Relaxed surfaces of KScSSe (R3m)

Miller indices refer to the conventional cell with roughly a = 3.9 Å, c = 21.8 Å. A slab's termination, or an adsorbate's site, needn't be the most stable one. Unless it was free, the lattice is the bulk crystal's, which may come from another functional.

A (10-14) slab (5 K, 5 S, 5 Sc and 5 Se atoms), relaxed in r2SCAN+rVV10 with the first 4 atoms held:
20
Lattice="3.8907 0 0 0 8.6289 0 0 0 27.4823" pbc="T T F"
Se 0 0.811 13.533
Sc 1.945 2.697 13.699
K 1.945 6.897 13.769
S 0 4.444 13.949
Se 0 5.975 7.646
K 1.945 3.319 7.712
S 0 0.856 8.216
Sc 1.945 7.703 8.203
Sc 0 0.978 10.816
K 0 5.102 10.81
Se 1.945 7.671 10.772
S 1.945 2.687 11.043
Se 1.945 2.565 16.445
K 0 0.061 16.643
Sc 0 4.416 16.589
S 1.945 6.198 16.716
Sc 1.945 6.329 19.195
Se 0 4.415 19.336
S 0 7.919 19.641
K 1.945 1.831 19.772

A (11-20) slab (7 K, 7 S, 7 Sc and 7 Se atoms), relaxed in r2SCAN+rVV10:
28
Lattice="6.7388 0 0 2.2463 7.3671 0 0 0 27.232" pbc="T T F"
K 6.675 0.027 7.376
Se 2.441 2.502 7.552
S 6.543 5.135 7.782
Sc 4.521 3.835 8.214
K 3.323 0.081 9.578
Sc 7.87 3.845 9.557
Se 5.71 2.199 9.762
S 3.324 5.271 9.794
Se 2.257 2.328 11.637
Sc 4.506 3.831 11.741
S 6.734 5.17 11.653
K 8.983 7.365 11.712
K 3.368 0.018 13.616
Se 5.624 2.291 13.616
Sc 7.86 3.828 13.616
S 3.383 5.186 13.616
Sc 4.506 3.831 15.491
K 8.983 7.365 15.52
Se 2.257 2.328 15.595
S 6.734 5.17 15.579
S 3.324 5.271 17.438
Se 5.71 2.199 17.47
K 3.323 0.081 17.654
Sc 7.87 3.845 17.675
Sc 4.521 3.835 19.018
S 6.543 5.135 19.45
Se 2.441 2.502 19.68
K 6.675 0.027 19.856

A (10-17) slab (14 K, 14 S, 14 Sc and 14 Se atoms), relaxed in r2SCAN+rVV10 with the first 26 atoms held:
56
Lattice="7.7813 0 0 -1.9453 10.7743 0 0 0 31.6873" pbc="T T F"
K 0 4.935 12.388
K 3.891 4.935 12.388
S 1.945 2.62 13.216
S 5.836 2.62 13.216
Sc 0 0.869 13.442
Sc 3.891 0.869 13.442
Se 0 9.782 13.786
Se 3.891 9.782 13.786
K 1.945 7.394 14.692
K 5.836 7.394 14.692
S 0 5.078 15.52
S 3.891 5.078 15.52
Sc 1.945 3.328 15.746
Sc 5.836 3.328 15.746
Se 0 1.466 16.09
Se 3.891 1.466 16.09
K 0 9.852 16.996
K 3.891 9.852 16.996
S 1.945 7.537 17.824
S 5.836 7.537 17.824
Sc 0 5.787 18.049
Sc 3.891 5.787 18.049
Se 1.945 3.925 18.394
Se 5.836 3.925 18.394
K 0 1.537 19.3
K 3.891 1.537 19.3
K 5.837 10.396 7.697
S -0.003 8.362 8.68
S 3.893 8.366 8.682
Se 0.005 4.842 9.05
Se 3.885 4.866 9.052
Sc 1.944 6.697 9.118
Sc 5.837 6.674 9.154
K 1.984 2.482 10.011
K 5.796 2.483 10.008
S 0 0.181 10.846
S 3.89 0.172 10.911
Sc 0.016 9.233 11.118
Sc 3.875 9.233 11.117
Se 1.945 7.352 11.604
Se 5.837 7.361 11.624
S -0.001 9.942 20.018
S 3.892 9.955 20.022
Sc 1.96 8.193 20.386
Sc 5.821 8.193 20.385
Se 3.891 6.372 20.731
Se 0 6.357 20.774
K 1.983 3.976 21.673
K 5.798 3.975 21.673
S 3.888 1.63 22.394
S 0.003 1.651 22.4
Sc -0.002 10.735 22.366
Sc 3.893 10.752 22.375
Se 1.974 8.972 23.009
Se 5.807 8.975 23.01
K 0 6.886 23.997

A (10-11) slab (10 K, 10 S, 10 Sc and 10 Se atoms), relaxed in r2SCAN+rVV10 with the first 18 atoms held:
40
Lattice="7.702 0 0 1.9654 7.529 0 0 0 32.2146" pbc="T T F"
Sc 4.987 0.709 12.756
Sc 5.97 4.473 12.756
S 6.945 2.208 13.661
S 7.927 5.973 13.661
K 1.99 3.502 14.442
K 2.973 7.266 14.442
Se 3.857 1.004 15.206
Se 4.839 4.768 15.206
Sc 5.97 2.463 16.087
Sc 6.953 6.227 16.087
S 6.945 0.198 16.992
S 7.927 3.962 16.992
K 1.99 1.491 17.773
K 2.973 5.255 17.773
Se 4.839 2.758 18.537
Se 5.822 6.522 18.537
Sc 5.97 0.452 19.418
Sc 6.953 4.217 19.418
K 2.28 7.463 7.485
Se 3.087 1.198 8.356
Se 4.015 4.986 8.396
Sc 4.792 2.782 9.597
Sc 5.783 6.519 9.606
S 5.935 0.467 10.278
S 6.853 4.236 10.338
K 0.987 1.804 10.882
K 1.934 5.479 10.911
Se 3.782 3.023 11.956
Se 4.759 6.811 11.954
S 7.991 1.945 20.231
S 8.972 5.69 20.22
K 3.053 3.177 21.224
K 4.072 7.027 21.217
Se 4.939 0.735 21.932
Se 5.862 4.489 21.988
Sc 7.196 2.129 22.585
Sc 8.145 5.928 22.554
S 1.134 3.749 23.615
S 2.136 7.459 23.605
K 3.734 5.041 24.615
